Relaxed structures: RuPt2Al4

Films of RuPt2Al4 were cut with (0001), (11-20) or (10-11) faces. Each has the bulk's composition, and bare surfaces. Indices refer to the conventional cell of the ordered crystal (R-3m). The in-plane lattice was held at the bulk's, and all atoms relaxed.

RuPt2Al4 (R-3m), relaxed in PBEsol:
{"group": "R-3m", "cell": {"a": 4.207, "c": 20.548}, "sites": [["Al", "6c", 0, 0, 0.1281], ["Al", "6c", 0, 0, 0.3783], ["Pt", "6c", 0, 0, 0.2506], ["Ru", "3a", 0, 0, 0]]}

The (0001) surface of RuPt2Al4 (R-3m), 13.7 Å film, relaxed in r2SCAN:
14
Lattice="4.2134 0 0 -2.1067 3.6489 0 0 0 25.1135" pbc="T T F"
Al 0 2.433 6.594
Pt 0 0 7.396
Al 2.107 1.216 8.172
Ru 0 2.433 9.161
Al 0 0 10.005
Pt 2.107 1.216 10.834
Al 0 2.433 11.77
Al 2.107 1.216 13.343
Pt 0 2.433 14.28
Al 0 0 15.108
Ru 2.107 1.216 15.953
Al 0 2.433 16.942
Pt 0 0 17.717
Al 2.107 1.216 18.52

The (0001) surface of RuPt2Al4 (R-3m), 13.7 Å film, relaxed in PBEsol:
14
Lattice="4.2074 0 0 -2.1037 3.6437 0 0 0 25.1135" pbc="T T F"
Al 0 2.429 6.594
Pt 0 0 7.411
Al 2.104 1.215 8.18
Ru 0 2.429 9.167
Al 0 0 10.018
Pt 2.104 1.215 10.829
Al 0 2.429 11.773
Al 2.104 1.215 13.34
Pt 0 2.429 14.284
Al 0 0 15.096
Ru 2.104 1.215 15.947
Al 0 2.429 16.933
Pt 0 0 17.703
Al 2.104 1.215 18.52

The (11-20) surface of RuPt2Al4 (R-3m), 10.5 Å film, relaxed in r2SCAN:
35
Lattice="7.2836 0.0019 0 -2.4393 6.8782 0 0 0 21.4147" pbc="T T F"
Al 6.048 0.873 6.491
Al 3.601 2.6 6.491
Al 1.243 4.28 6.491
Al -1.204 6.007 6.491
Pt 1.226 1.724 6.578
Ru -1.22 3.439 6.561
Pt 3.618 5.156 6.578
Ru 0 0 8.619
Al 2.481 0.872 8.583
Pt 4.843 1.712 8.625
Al 0.032 2.602 8.604
Al 4.812 4.278 8.604
Pt 0.001 5.168 8.625
Al 2.363 6.008 8.583
Al 5.998 0.835 10.707
Pt 1.204 1.717 10.707
Al 3.57 2.565 10.707
Ru -1.22 3.439 10.707
Al 1.275 4.315 10.707
Pt 3.64 5.163 10.707
Al -1.154 6.045 10.707
Ru 0 0 12.796
Al 2.481 0.872 12.831
Pt 4.843 1.712 12.79
Al 0.032 2.602 12.811
Al 4.812 4.278 12.811
Pt 0.001 5.168 12.79
Al 2.363 6.008 12.831
Pt 1.226 1.724 14.836
Pt 3.618 5.156 14.836
Al 6.048 0.873 14.924
Al 3.601 2.6 14.924
Ru -1.22 3.439 14.854
Al 1.243 4.28 14.924
Al -1.204 6.007 14.924

The (11-20) surface of RuPt2Al4 (R-3m), 10.5 Å film, relaxed in PBEsol:
35
Lattice="7.2672 -0.0001 0 -2.4357 6.8683 0 0 0 21.4147" pbc="T T F"
Al 6.029 0.866 6.481
Al 3.592 2.591 6.485
Al 1.239 4.277 6.485
Al -1.197 6.002 6.481
Pt 1.213 1.722 6.581
Ru -1.218 3.434 6.577
Pt 3.619 5.146 6.581
Ru 0 0 8.623
Al 2.477 0.872 8.583
Pt 4.84 1.707 8.626
Al 0.043 2.602 8.61
Al 4.788 4.266 8.61
Pt -0.009 5.161 8.626
Al 2.354 5.997 8.583
Al 5.977 0.828 10.707
Pt 1.195 1.712 10.707
Al 3.561 2.556 10.707
Ru -1.218 3.434 10.707
Al 1.27 4.312 10.707
Pt 3.636 5.156 10.707
Al -1.145 6.04 10.707
Ru 0 0 12.792
Al 2.477 0.872 12.831
Pt 4.84 1.707 12.789
Al 0.043 2.602 12.805
Al 4.788 4.266 12.805
Pt -0.009 5.161 12.789
Al 2.354 5.997 12.831
Pt 1.213 1.722 14.834
Ru -1.218 3.434 14.837
Pt 3.619 5.146 14.834
Al 6.029 0.866 14.934
Al 3.592 2.591 14.93
Al 1.239 4.277 14.93
Al -1.197 6.002 14.934

The (10-11) surface of RuPt2Al4 (R-3m), 10.8 Å film, relaxed in r2SCAN:
21
Lattice="7.2836 0.0017 0 -1.2196 4.0331 0 0 0 22.8898" pbc="T T F"
Al 4.953 3.699 6.628
Pt 1.253 0.379 7.104
Al 3.585 1.084 7.511
Ru 5.984 1.81 7.794
Al 1.23 2.573 8.249
Pt 3.609 3.292 8.784
Al 0.051 0.015 9.228
Al 4.8 1.452 10.092
Pt -0.024 2.194 10.529
Al 2.345 2.91 10.98
Ru 4.843 3.666 11.445
Al 1.278 0.386 11.91
Pt 3.647 1.103 12.361
Al 6.106 1.846 12.798
Al 3.571 3.281 13.661
Pt 0.013 0.004 14.106
Al 2.392 0.723 14.641
Ru 4.922 1.488 15.096
Al 0.038 2.212 15.379
Pt 2.37 2.918 15.786
Al 4.734 3.632 16.262

The (10-11) surface of RuPt2Al4 (R-3m), 10.8 Å film, relaxed in PBEsol:
21
Lattice="7.2672 -0.0001 0 -1.2179 4.0272 0 0 0 22.8898" pbc="T T F"
Al 4.94 3.692 6.619
Pt 1.242 0.376 7.108
Al 3.577 1.082 7.505
Ru 5.976 1.807 7.804
Al 1.229 2.569 8.252
Pt 3.609 3.289 8.786
Al 0.055 0.017 9.235
Al 4.781 1.446 10.091
Pt -0.031 2.188 10.532
Al 2.337 2.905 10.977
Ru 4.832 3.659 11.445
Al 1.276 0.386 11.912
Pt 3.645 1.102 12.358
Al 6.1 1.845 12.798
Al 3.558 3.274 13.655
Pt 0.005 0.002 14.104
Al 2.385 0.721 14.638
Ru 4.905 1.483 15.086
Al 0.037 2.209 15.385
Pt 2.371 2.915 15.782
Al 4.723 3.626 16.27
